Relaxed surfaces of Te3Mg4Mn5O18 (P-1)

Miller indices refer to the conventional cell with roughly a = 8.8 Å, b = 8.8 Å, c = 10.5 Å, alpha = 90.0°, beta = 90.0°, gamma = 120.0°. A slab's termination, or an adsorbate's site, needn't be the most stable one. Unless it was free, the lattice is the bulk crystal's, which may come from another functional.

A (101) slab (16 Mg, 20 Mn, 72 O and 12 Te atoms, net moment 18 μB), relaxed in r2SCAN+U with the first 45 atoms held:
120
Lattice="8.773 0 0 4.3531 12.952 0 0 0 25.9723" pbc="T T F"
Te 4.419 4.142 10.781
Te 8.797 8.468 10.757
Te 4.394 12.768 10.804
O 3.494 2.466 11.019
Mg 5.245 1.16 11.088
Mn 9.63 5.484 11.108
O 7.876 6.807 11.097
Mg 5.217 9.784 11.112
O 12.312 11.061 11.064
O 7.264 9.534 11.222
O 7.274 0.848 11.341
O 2.945 5.264 11.323
O 8.152 4.153 12.045
O 3.816 8.387 12.042
O 8.301 12.736 12
Mn 2.193 1.483 12.323
Mg 6.552 5.762 12.331
Mn 10.948 10.123 12.337
O 0.561 0.024 12.645
O 5.041 4.261 12.596
O 9.372 8.618 12.589
O 5.414 9.987 13.327
O 5.47 1.39 13.422
O 6.006 7.405 13.427
Mg 7.475 0.652 13.483
O 1.618 3.142 13.473
Mn 3.098 4.975 13.501
O 9.769 5.68 13.454
Mn 7.466 9.263 13.451
O 10.497 11.806 13.491
Te 8.848 12.739 13.844
Te 8.761 4.091 13.884
Te 4.418 8.415 13.864
Mg 5.781 3.226 14.245
O 7.112 5.024 14.237
Mn 5.739 11.855 14.227
O 2.865 0.737 14.254
O 7.787 2.488 14.306
Mn 10.143 7.567 14.277
O 11.604 9.426 14.3
O 7.84 11.15 14.274
O 3.422 6.843 14.401
O 3.922 3.854 15.082
O 8.238 8.212 15.139
O 12.568 12.569 15.131
O 5.501 10.171 7.322
O 5.404 1.6 7.401
O 1.889 3.361 7.396
O 9.839 5.902 7.351
O 10.601 12.032 7.417
Te 8.918 4.222 7.498
O 6.308 7.708 7.508
Te 4.282 8.422 7.573
Te 8.607 12.75 7.604
Mg 2.882 5.028 7.74
Mn 6.97 0.674 7.944
Mn 7.055 9.324 7.929
O 11.283 9.205 7.979
O 2.569 0.636 8.176
O 6.852 4.838 8.153
Mn 5.723 11.96 8.171
Mn 5.935 3.246 8.252
Mg 10.25 7.558 8.286
O 7.631 2.369 8.354
O 3.452 6.74 8.377
O 7.821 11.002 8.405
O 4.078 3.922 8.862
O 8.404 8.283 8.869
O 12.638 12.617 8.925
Mg 2.282 2.325 9.097
Mn 6.683 6.554 9.144
Mn 11.055 10.852 9.085
O 9.31 4.194 9.414
O 9.219 12.914 9.449
O 4.775 8.661 9.456
O 10.338 7.409 10.309
O 5.918 3.003 10.382
Mg 3.66 7.17 10.434
Mg 8.008 11.473 10.447
O 5.917 11.699 10.353
O 0.96 1.479 10.471
Mn 8.026 2.828 10.472
O 9.682 10.165 10.518
O 5.345 5.829 10.573
Mn 6.669 6.767 15.338
Mg 11.071 11.125 15.349
Mn 2.257 2.413 15.369
O 9.355 4.067 15.696
O 5.078 8.409 15.654
O 9.492 12.716 15.658
O 5.91 2.895 16.337
O 10.281 7.237 16.415
O 5.857 11.575 16.375
O 9.783 10.045 16.598
O 0.978 1.447 16.692
Mg 8.011 2.708 16.717
O 5.372 5.78 16.674
Mg 3.602 7.077 16.683
Mn 7.999 11.388 16.707
Te 4.423 4.086 16.961
Te 8.801 8.384 17.006
Te 4.354 12.719 17.004
Mg 5.293 9.695 17.147
Mn 5.205 1.148 17.163
Mg 9.675 5.353 17.168
O 12.203 10.998 17.171
O 7.929 6.678 17.348
O 7.251 0.865 17.396
O 3.591 2.377 17.36
O 2.922 5.144 17.355
O 7.306 9.45 17.438
O 3.86 8.548 18.047
Mn 11.18 9.616 18.013
O 8.443 12.92 18.024
O 8.236 4.194 18.095
Mn 6.81 5.278 18.066
Mg 2.371 0.927 18.183
O 5.393 4.161 18.609
O 9.761 8.537 18.649
O 5.18 12.737 18.676

A (01-1) slab (16 Mg, 20 Mn, 72 O and 12 Te atoms, net moment 18 μB), relaxed in r2SCAN+U with the first 45 atoms held:
120
Lattice="8.7402 0 0 4.3264 13.0121 0 0 0 26.0382" pbc="T T F"
Te 4.378 8.629 10.823
Te 8.718 4.275 10.856
Te 8.644 12.934 10.89
O 0.949 2.664 11.236
Mg 3.008 3.401 11.235
O 5.405 7.043 11.181
Mg 7.388 7.73 11.238
Mn 11.738 12.089 11.237
O 5.924 0.907 11.308
O 10.386 5.17 11.269
O 5.97 9.61 11.274
O 9.67 11.351 11.339
O 4.874 4.153 12.092
O 9.247 8.367 12.096
O 4.96 12.774 12.118
Mn 6.482 2.603 12.399
Mn 10.854 6.887 12.382
Mg 6.469 11.251 12.372
O 3.755 8.556 12.648
O 8.129 4.272 12.696
O 8.045 12.801 12.717
O 2.849 3.139 13.321
O 7.224 7.43 13.396
O 11.539 11.838 13.41
Mn 9.539 2.888 13.628
Mn 5.16 7.211 13.627
O 7.786 10.212 13.607
Mg 9.482 11.527 13.612
O 7.818 1.529 13.667
O 3.384 5.896 13.739
Te 4.318 4.225 13.933
Te 8.696 8.551 13.937
Te 4.334 12.877 13.941
O 5.269 11.205 14.135
Mn 3.528 1.201 14.246
O 5.249 2.56 14.206
Mn 3.493 9.89 14.247
Mg 7.911 5.575 14.262
O 9.607 6.889 14.267
O 5.854 5.264 14.464
O 10.169 9.672 14.478
O 1.477 0.95 14.553
O 9.348 4.3 15.157
O 4.897 8.545 15.226
O 9.264 12.83 15.178
O 7.16 7.315 7.305
O 11.501 11.896 7.422
O 2.83 3.052 7.49
O 3.616 6.048 7.484
Te 8.743 8.687 7.59
O 7.875 10.512 7.566
Te 4.403 12.929 7.617
O 7.897 1.88 7.711
Te 4.494 4.276 7.66
Mn 5.237 7.193 7.749
Mn 9.572 11.544 7.675
Mg 9.664 2.8 7.96
O 9.482 6.859 8.283
Mn 3.536 1.567 8.44
O 5.204 2.418 8.429
Mn 7.89 5.933 8.361
O 10.339 9.647 8.389
Mg 3.482 10.242 8.449
O 5.118 11.339 8.384
O 6.08 5.295 8.527
O 1.695 1.046 8.553
O 4.846 8.76 8.947
O 4.713 0.008 8.997
O 9.118 4.364 8.956
Mn 6.782 1.635 9.209
Mn 2.36 6.025 9.178
Mg 6.66 10.395 9.224
O 3.858 4.452 9.531
O 8.044 8.795 9.467
O 8.129 0.296 9.586
O 2.779 7.633 10.429
Mn 9.957 9.417 10.441
Mg 1.305 0.753 10.514
O 7.085 3.319 10.473
Mg 5.661 5.103 10.496
O 7.732 5.889 10.549
O 12.065 10.216 10.489
O 7.053 11.957 10.491
O 3.309 1.534 10.617
Mn 6.526 1.395 15.415
Mg 2.159 5.764 15.431
Mn 6.455 10.086 15.417
O 3.662 4.304 15.734
O 8.073 8.718 15.759
O 12.466 12.954 15.769
O 7.195 3.126 16.336
O 2.822 7.311 16.432
O 7.139 11.732 16.396
O 7.772 5.706 16.633
Mg 1.298 0.619 16.652
O 3.32 1.27 16.677
Mn 5.628 4.969 16.676
Mg 9.96 9.375 16.652
O 11.982 9.914 16.7
Te 8.778 4.041 17.02
Te 8.681 12.711 17.046
Te 4.3 8.357 17.098
O 1.128 2.52 17.218
O 5.652 6.963 17.24
Mg 3.092 3.162 17.292
Mn 7.523 7.511 17.337
O 9.89 11.279 17.299
Mg 11.884 11.79 17.304
O 5.886 0.853 17.602
O 10.329 5.053 17.573
O 5.856 9.507 17.63
O 9.135 8.001 17.995
O 4.896 3.609 18.091
O 4.908 12.307 18.08
Mn 6.384 2.601 18.23
Mg 10.729 6.906 18.229
Mn 6.349 11.254 18.275
O 7.825 3.776 18.686
O 7.789 12.399 18.739
O 3.563 8.023 18.775

A (1-10) slab (16 Mg, 20 Mn, 72 O and 12 Te atoms, net moment 18 μB), relaxed in r2SCAN+U with the first 58 atoms held:
120
Lattice="8.773 0 0 0.0429 10.5393 0 0 0 30.0764" pbc="T T F"
Te 0 0 11.403
Te 0.021 5.27 11.403
O 1.53 1.153 11.571
O 1.591 6.352 11.618
Mg 2.173 8.293 11.693
Mg 3.582 1.27 11.91
Mn 5.733 5.774 12.214
O 3.81 9.838 12.385
O 7.848 1.231 12.566
O 3.761 4.747 12.567
O 5.473 7.815 12.578
O 5.287 2.357 12.669
O 7.794 6.349 12.654
O 0.586 9.318 12.792
O 0.687 4.307 12.946
Mg 7.465 8.324 13.09
Mn 0.828 2.264 13.409
Mg 2.241 5.761 13.62
O 2.851 7.707 13.592
O 2.918 2.272 13.674
Te 4.37 3.512 13.914
Te 4.421 8.782 13.872
O 5.872 4.701 14.121
O 6.053 9.802 14.114
Mn 6.535 1.289 14.218
Mn 7.975 4.827 14.454
Mn 1.341 9.281 14.739
O 8.156 2.815 14.998
O 8.19 8.195 15.046
O 3.39 4.653 15.115
O 0.985 0.761 15.216
O 3.412 9.797 15.167
O 4.98 2.363 15.338
O 1.007 5.904 15.269
O 5.014 7.743 15.386
Mn 3.055 1.277 15.645
Mn 5.195 5.731 15.93
Mn 6.635 9.269 16.166
O 7.117 0.756 16.269
O 7.298 5.857 16.262
Te 8.749 1.776 16.512
Te 8.799 7.045 16.47
O 1.478 8.286 16.71
O 1.546 2.851 16.792
Mg 2.156 4.797 16.764
Mn 3.568 8.294 16.975
Mg 5.704 2.234 17.294
O 3.71 6.251 17.438
O 3.81 1.24 17.592
O 5.375 4.209 17.73
O 7.883 8.201 17.715
O 7.697 2.743 17.806
O 0.636 5.811 17.817
O 5.321 9.327 17.818
O 0.586 0.72 17.999
Mn 7.436 4.784 18.17
Mg 0.815 9.288 18.473
Mg 2.224 2.265 18.691
Mn 5.692 9.269 7.391
O 5.445 0.724 7.539
O 3.974 8.218 7.518
O 5.752 5.962 7.837
O 0.724 7.937 8.065
O 7.582 9.823 8.082
Mn 6.965 0.993 8.606
Mn 1.116 6.096 8.567
Mn 2.28 9.245 8.572
O 2.526 0.801 8.678
O 3.035 5.74 8.657
Te 4.173 1.856 8.769
Te 4.522 6.935 8.857
O 6.335 2.745 9.11
Mn 7.968 8.247 9.064
Mg 6.504 4.77 9.267
O 5.972 8.212 9.316
O 8.142 6.273 9.796
Mg 1.415 2.179 9.883
O 8.304 1.275 9.968
O 0.968 4.192 10.09
O 3.541 8.113 10.114
O 4.986 0.738 10.195
O 5.018 5.709 10.302
O 0.97 9.323 10.277
O 3.315 2.71 10.388
Mn 3.107 4.744 10.591
Mg 5.211 9.256 10.883
Mg 6.633 2.307 11.14
O 7.21 4.227 11.209
O 7.25 9.481 11.258
O 2.847 9.413 18.733
O 2.871 4.184 18.863
Te 4.364 0.004 18.978
Te 4.398 5.329 18.969
O 5.863 1.184 19.136
O 5.949 6.381 19.181
Mg 6.508 8.344 19.387
Mg 7.946 1.313 19.478
Mn 1.121 5.881 19.866
O 8.118 9.86 19.969
O 3.427 1.239 20.14
O 8.173 4.675 20.085
O 0.881 2.38 20.183
O 3.339 6.304 20.335
O 1.12 7.903 20.336
O 4.875 9.346 20.386
O 5.04 4.42 20.632
Mg 2.994 8.574 20.603
Mn 5.259 2.305 21.007
O 7.255 2.206 21.139
Mg 6.819 5.69 21.147
O 7.353 7.588 21.092
Mn 3.238 4.486 21.444
Te 8.737 8.921 21.498
O 1.804 10.043 21.543
Te 8.682 3.407 21.572
Mn 2.163 1.386 21.659
O 1.438 4.723 21.668
O 3.462 2.804 22.088
O 7.599 4.508 22.601
O 0.798 2.17 22.734

A (-111) slab (16 Mg, 20 Mn, 72 O and 12 Te atoms, net moment 20 μB), relaxed in r2SCAN+U with the first 45 atoms held:
120
Lattice="8.773 0 0 -4.3764 12.9963 0 0 0 25.9407" pbc="T T F"
Te 4.378 0.012 10.726
Te -0.024 4.422 10.811
Te 4.375 8.715 10.768
Mn 1.298 0.923 11.14
Mn 1.314 9.598 11.133
O -1.568 11.972 11.126
O 3.369 1.592 11.187
O 7.117 3.452 11.208
Mg 5.704 5.25 11.179
O 2.805 7.71 11.225
O 3.375 10.322 11.156
O -1.076 5.962 11.298
O 8.147 0.22 12.022
O 3.81 4.617 12
O -0.658 8.97 12.019
Mn 6.592 1.745 12.306
Mg 2.224 6.09 12.295
Mg -2.178 10.408 12.284
O 4.971 0.051 12.562
O 0.586 4.431 12.635
O 5.04 8.833 12.584
O 1.435 1.265 13.321
O 5.884 5.469 13.306
O 1.453 9.839 13.309
Mn 3.525 1.425 13.531
Mg -0.837 5.762 13.513
O 0.867 7.088 13.496
Mn 3.556 10.135 13.506
O -3.413 11.486 13.539
O 5.279 2.756 13.615
Te -0.016 0.116 13.849
Te 4.354 4.434 13.841
Te -0.049 8.752 13.834
O 3.429 6.113 14.068
O -1.029 10.379 14.143
O 7.84 1.781 14.187
Mg 0.772 3.107 14.169
Mn 5.182 7.444 14.151
Mn 0.776 11.73 14.177
O 2.823 3.4 14.377
O -1.501 7.604 14.361
O 2.878 12.027 14.374
O -0.652 4.438 15.048
O 3.667 0.036 15.099
O 3.736 8.818 15.12
O 1.595 9.904 7.215
O 1.547 1.32 7.344
O 5.028 2.51 7.448
O 5.954 5.589 7.403
Te 4.251 4.342 7.524
Te -0.003 8.857 7.517
O -3.557 11.18 7.474
Te 4.337 12.988 7.533
O 0.63 6.583 7.618
Mn 3.522 10.143 7.603
Mg 3.392 1.533 7.818
Mn -1.015 5.955 7.912
O 7.982 1.849 8.208
Mn 0.778 2.804 8.225
O 3.541 6.173 8.212
O -0.793 10.449 8.178
O 2.634 3.411 8.346
Mn 5.132 7.077 8.291
O -1.79 7.668 8.304
Mg 0.87 11.525 8.305
O 2.762 12.04 8.351
O 3.896 0.004 8.862
O -0.47 4.358 8.872
O 3.958 8.6 8.875
Mn 6.346 2.612 9.093
Mg 1.948 6.903 9.144
Mg -2.353 11.269 9.134
O 4.916 4.201 9.41
O 0.606 8.474 9.367
O -3.8 12.817 9.431
O 1.075 11.468 10.347
Mg 3.102 12.25 10.346
O 5.994 1.002 10.358
O 0.974 2.837 10.401
Mn 3.084 3.564 10.413
O 1.533 5.46 10.45
O 5.375 7.089 10.45
Mn -1.317 7.918 10.378
O -2.808 9.709 10.362
Mg 6.507 2.877 15.315
Mg -2.232 11.524 15.343
Mn 2.177 7.181 15.359
O 4.964 4.293 15.638
O -3.721 12.927 15.64
O 0.534 8.62 15.654
O 5.823 1.27 16.282
O 1.577 5.441 16.293
O -2.766 9.767 16.3
O 0.884 2.954 16.506
Mg 3.046 3.72 16.498
Mn -1.337 8.192 16.497
O 5.27 7.269 16.592
O 0.891 11.637 16.6
Mn 3.016 12.406 16.598
Te -0.096 4.62 16.912
Te 4.276 0.266 16.962
O -1.267 6.182 17.023
Te 4.287 8.947 17.011
O 3.052 1.779 17.058
Mn 1.195 1.182 17.226
Mn 5.639 5.484 17.243
Mg 1.231 9.732 17.212
O 3.157 10.455 17.157
O 6.996 3.682 17.391
O 2.662 7.938 17.471
O -1.734 12.241 17.467
O 8.317 0.818 17.898
O 4.023 4.964 17.923
O -0.624 9.124 17.882
Mg 6.618 1.785 18.091
Mg -2.119 10.375 18.159
Mn 2.338 6.023 18.257
O 5.06 0.607 18.625
O 0.645 4.855 18.613
O 5.099 9.223 18.661

A (010) slab (16 Mg, 20 Mn, 72 O and 12 Te atoms, net moment 18 μB), relaxed in r2SCAN+U with the first 58 atoms held:
120
Lattice="8.7402 0 0 -0.0438 10.5393 0 0 0 30.1314" pbc="T T F"
Mn 2.213 2.241 11.394
Mn 0.79 9.254 11.636
Mg 7.378 4.764 11.923
O 0.571 0.731 12.153
O 0.503 5.875 12.179
O 5.237 9.366 12.344
O 5.319 4.167 12.355
O 3.82 1.208 12.49
O 7.661 2.817 12.459
O 7.754 8.252 12.496
O 3.759 6.325 12.599
Mg 5.678 2.226 12.815
Mg 3.541 8.297 13.109
Mn 2.111 4.797 13.334
O 1.554 2.783 13.441
O 1.484 8.163 13.454
Te 8.688 7.01 13.631
Te 8.688 1.74 13.677
O 7.219 5.771 13.769
O 7.097 0.679 13.885
Mg 6.554 9.246 13.953
Mn 5.168 5.747 14.165
Mn 3.041 1.257 14.452
O 4.978 7.787 14.58
O 5.003 2.328 14.767
O 0.879 5.819 14.825
O 3.353 9.769 14.849
O 0.973 0.718 14.968
O 3.448 4.667 14.991
O 8.063 8.159 15.049
O 8.088 2.7 15.237
Mn 1.285 9.229 15.364
Mn 7.898 4.739 15.652
Mg 6.513 1.24 15.863
O 5.97 9.807 15.932
O 5.847 4.715 16.048
Te 4.378 8.747 16.139
Te 4.378 3.477 16.186
O 2.842 2.324 16.362
O 2.772 7.703 16.376
Mn 2.215 5.69 16.483
Mg 0.785 2.189 16.708
Mg 7.388 8.261 17.002
O 0.567 4.162 17.217
O 5.312 2.234 17.32
O 0.507 9.279 17.326
O 5.405 7.67 17.357
O 7.829 1.12 17.473
O 7.747 6.319 17.462
O 3.823 4.612 17.638
O 3.755 9.755 17.663
Mg 5.689 5.722 17.894
Mn 3.537 1.233 18.18
Mn 2.114 8.246 18.423
O 1.473 1.19 18.495
O 1.645 6.202 18.523
Te -0.022 5.235 18.712
Te -0.044 10.504 18.712
O 0.675 2.332 7.173
O 7.578 4.773 7.631
O 3.569 2.786 7.951
Mg 2.108 1.331 8.326
Te 8.665 3.394 8.466
O 1.46 4.684 8.492
Te 0.12 8.761 8.462
O 1.809 9.81 8.47
Mn 3.29 4.416 8.565
O 7.135 2.314 8.849
O 7.222 7.479 8.866
Mn 6.845 5.655 9.079
Mg 5.169 2.27 9.16
O 5.01 4.281 9.541
Mg 2.994 8.42 9.5
O 1.108 7.623 9.635
O 3.42 6.288 9.736
O 4.828 9.311 9.712
O 0.891 2.274 9.772
O 3.479 1.161 9.914
O 8.15 9.711 9.976
O 8.176 4.578 10.078
Mg 1.21 5.711 10.249
Mn 7.904 1.239 10.525
Mn 6.5 8.357 10.659
O 5.853 1.203 10.931
O 6.067 6.219 10.875
Te 4.378 5.294 11.116
Te 4.335 10.515 11.11
O 2.736 4.294 11.219
O 2.837 9.286 11.388
O 7.076 4.276 18.908
O 7.204 9.348 18.917
Mn 6.531 2.247 19.029
Mn 5.136 9.269 19.296
Mg 3.126 4.717 19.528
O 3.277 2.773 19.849
O 4.885 5.767 19.782
O 4.967 0.791 19.923
O 0.893 9.352 19.901
O 0.951 4.24 20.108
O 3.418 8.139 20.07
O 8.277 1.222 20.163
Mg 1.412 2.142 20.261
O 8.164 6.302 20.269
O 5.912 8.116 20.904
Mg 7.987 8.367 20.873
Mn 6.4 4.706 20.997
O 6.336 2.693 21.141
Mn 1.081 6.07 21.254
Te 4.419 6.942 21.288
O 2.545 0.688 21.408
Te 4.144 1.8 21.433
O 2.894 5.72 21.392
Mg 2.256 9.164 21.493
Mn 6.989 0.945 21.637
O 0.909 7.683 21.929
O 7.541 9.852 22.162
O 5.506 5.873 22.368
O 5.385 0.625 22.579
O 3.874 8.229 22.611
Mn 5.699 9.175 22.782

A (100) slab (16 Mg, 20 Mn, 72 O and 12 Te atoms, net moment 18 μB), relaxed in r2SCAN+U with the first 60 atoms held:
120
Lattice="8.773 0 0 -0.0007 10.5394 0 0 0 30.0491" pbc="T T F"
O 1.619 0.801 11.332
O 1.574 5.944 11.359
Mn 2.193 9.322 11.369
Mg 3.62 5.806 11.595
Mg 5.782 1.321 11.908
O 3.948 7.755 12.102
O 3.923 2.32 12.22
O 7.959 5.849 12.323
O 5.47 9.89 12.314
O 7.787 0.758 12.39
O 5.298 4.798 12.381
O 0.561 8.328 12.484
O 0.536 2.893 12.602
Mg 7.475 9.327 12.796
Mg 0.864 4.841 13.109
Mn 2.291 1.325 13.335
O 2.91 4.703 13.345
O 2.865 9.847 13.372
Te 4.443 3.566 13.591
Te 4.495 8.836 13.595
O 5.983 2.415 13.759
Mn 6.594 5.833 13.904
O 6.144 7.873 13.855
Mg 8.012 2.31 14.147
Mn 1.386 8.344 14.423
O 8.236 4.253 14.68
O 8.215 9.452 14.739
O 3.523 2.419 14.838
O 1.061 6.302 14.786
O 3.487 7.799 14.873
O 0.99 1.292 14.968
O 5.018 4.761 14.988
O 5.105 9.862 15.123
Mn 3.113 5.788 15.311
Mn 5.276 1.352 15.621
Mg 6.704 8.39 15.832
O 7.365 1.299 15.924
O 7.251 6.416 15.904
Te 0.065 0.072 16.141
Te 0.065 5.342 16.141
O 1.652 4.267 16.379
O 1.538 9.384 16.359
Mg 2.199 2.293 16.45
Mn 3.627 9.331 16.661
Mn 5.79 4.896 16.972
O 3.798 0.821 17.16
O 3.885 5.923 17.294
O 7.914 9.392 17.315
O 5.416 2.884 17.409
O 5.38 8.264 17.444
O 0.688 1.231 17.544
O 7.842 4.381 17.497
O 0.667 6.431 17.602
Mn 7.517 2.339 17.86
Mg 0.891 8.374 18.135
O 2.759 2.81 18.427
Mn 2.309 4.85 18.379
O 2.92 8.269 18.523
Te 4.408 1.847 18.688
Te 4.46 7.117 18.692
O 3.695 9.268 7.215
O 5.603 1.034 7.494
O 0.831 9.857 7.87
Mg 2.258 8.401 8.349
O 2.93 1.178 8.426
Te 4.505 10.399 8.431
Mn 1.116 0.944 8.513
Te 4.326 5.347 8.501
O 2.372 6.269 8.49
O 5.723 4.061 8.932
O 5.945 9.223 8.922
Mg 6.301 2.15 8.966
Mn 7.92 9.315 8.964
O 8.184 0.873 9.501
Mn 1.401 4.945 9.475
O 3.198 4.278 9.71
O 8.409 5.771 9.687
O 0.977 2.902 9.769
O 3.507 9.308 9.794
O 0.861 8.266 9.895
O 4.983 1.089 10.024
O 4.885 6.355 9.997
Mn 3.244 2.215 10.235
Mg 5.208 8.353 10.559
Mn 6.663 4.821 10.688
O 7.099 2.769 10.863
O 7.22 8.131 10.982
Te 8.753 1.847 11.125
Te 0.019 7.079 11.111
O 6.033 0.838 18.876
O 6.022 6.053 18.909
Mn 6.624 9.417 18.94
Mg 8.07 5.8 19.166
Mg 1.37 1.34 19.478
O 1.128 9.892 19.726
O 8.306 2.309 19.756
O 3.567 5.924 19.854
O 8.378 7.791 19.905
O 3.435 0.785 19.996
O 0.912 4.739 19.974
O 4.927 8.405 20.132
O 4.977 2.879 20.219
Mg 3.071 9.342 20.182
O 7.25 4.708 20.829
Mg 5.124 4.919 20.834
Mn 6.724 1.364 20.917
O 6.924 9.852 21.024
Te 0.032 3.507 21.217
O 1.528 2.35 21.333
Te 0.369 8.947 21.298
Mg 3.378 2.743 21.446
O 2.034 7.973 21.418
Mn 6.262 8.178 21.549
Mn 2.301 5.841 21.648
O 5.781 6.464 21.999
O 3.644 4.474 22.075
O 7.664 2.502 22.303
Mn 7.517 5.905 22.298
O 0.397 4.945 22.525
O 7.819 7.751 22.582

A (001) slab (16 Mg, 20 Mn, 72 O and 12 Te atoms, net moment 20 μB), relaxed in r2SCAN+U with the first 42 atoms held:
120
Lattice="8.773 0 0 -0.0654 15.1572 0 0 0 24.8593" pbc="T T F"
Te 8.748 4.995 10.687
Te 4.329 12.573 10.687
O 3.422 1.231 11.387
O 3.882 4.003 11.355
O 7.776 8.81 11.387
O 8.236 11.582 11.355
O 6.078 2.249 11.466
O 1.659 9.828 11.466
O 7.209 5.158 11.839
O 0.895 6.237 11.84
O 2.789 12.736 11.839
O 5.249 13.816 11.84
Mn 1.32 1.679 11.934
O 0.496 3.618 11.927
Mg 5.18 5.545 11.946
Mn 5.674 9.258 11.934
O 4.85 11.196 11.927
Mg 0.76 13.124 11.946
Mg 6.639 0.269 11.973
Mg 2.22 7.848 11.973
Te 4.429 2.505 12.43
Te 0.01 10.084 12.43
Mg 7.409 3.302 12.924
Mn 2.128 4.728 12.926
Mn 7.915 7.015 12.911
Mg 2.99 10.88 12.924
Mn 6.482 12.307 12.926
Mn 3.496 14.593 12.911
O 8.149 1.358 13.04
O 3.429 6.361 12.968
O 5.826 7.317 12.965
O 3.73 8.937 13.04
O 7.783 13.939 12.968
O 1.407 14.896 12.965
O 5.039 0.972 13.449
O 2.8 2.723 13.442
O 0.62 8.551 13.449
O 7.153 10.301 13.442
O 5.404 3.78 13.49
O 0.985 11.359 13.49
Te 4.353 7.529 14.193
Te 8.707 15.107 14.193
Te 8.647 10.112 7.148
O 1.511 14.723 7.813
O 8.295 1.531 7.923
O 6 7.3 7.945
O 3.754 9.113 7.942
O 3.325 6.224 7.956
O 0.433 8.624 8.146
O 7.085 10.36 8.126
O 7.58 13.804 8.062
O 0.808 11.28 8.277
O 2.784 2.657 8.526
Mn 6.451 5.365 8.589
Mn 1.455 6.68 8.623
O 5.016 1.113 8.748
Mg 0.859 2.824 8.74
O 5.46 3.713 8.665
Mg 5.096 10.457 8.679
Mn 2.093 13.013 8.652
Mn 5.764 14.469 8.704
Te 4.339 7.541 8.881
Te -0.027 15.133 8.85
Mn 3.199 1.062 9.234
Mn 6.395 2.289 9.278
Mg 3.644 4.287 9.294
O 8.21 6.364 9.432
Mn 7.341 8.274 9.411
Mn 2.139 9.761 9.42
O 3.407 11.419 9.422
Mg 7.863 12.219 9.445
O 7.94 3.681 9.53
O 5.833 12.243 9.545
O 3.775 14.008 9.508
O 1.506 4.759 9.552
O 1.229 1.124 9.923
O 5.354 8.899 9.94
O 7.296 0.384 10.044
O 2.715 7.799 9.996
O 0.505 13.605 10.008
O 4.942 6.145 10.054
O 3.261 11.35 14.847
O 7.744 3.76 14.866
O 8.341 6.559 14.935
O 5.871 12.18 14.913
O 3.71 14.107 14.905
O 1.638 4.727 14.969
Mn 5.253 0.34 15.449
O 7.333 0.257 15.432
O 1 1.093 15.406
Mg 5.811 4.297 15.433
O 4.985 6.141 15.362
O 2.842 7.687 15.389
O 5.263 8.743 15.381
O 0.521 13.707 15.351
Mn 2.205 2.769 15.465
Mn 0.717 8.303 15.629
Mg 1.164 11.591 15.572
Mn 6.781 10.328 15.661
Te 4.257 12.508 16.026
Mg 8.005 2.102 16.094
Te -0.004 5.003 16.06
Mg 6.677 7.194 16.077
Mg 3.493 9.679 16.08
Mg 2.174 14.638 16.125
O 7.755 8.803 16.188
Mn 2.902 5.812 16.324
O 1.554 9.748 16.256
O 8.047 11.455 16.26
Mn 7.255 13.236 16.276
O 6.005 2.273 16.636
O 3.451 1.267 16.699
O 3.944 3.933 16.66
O 7.059 5.328 16.844
O 0.491 3.377 16.941
O 2.625 12.884 16.923
O 5.375 13.836 16.895
O 4.774 10.959 16.971
O 1.057 6.171 17.104
Te 4.484 2.472 17.697
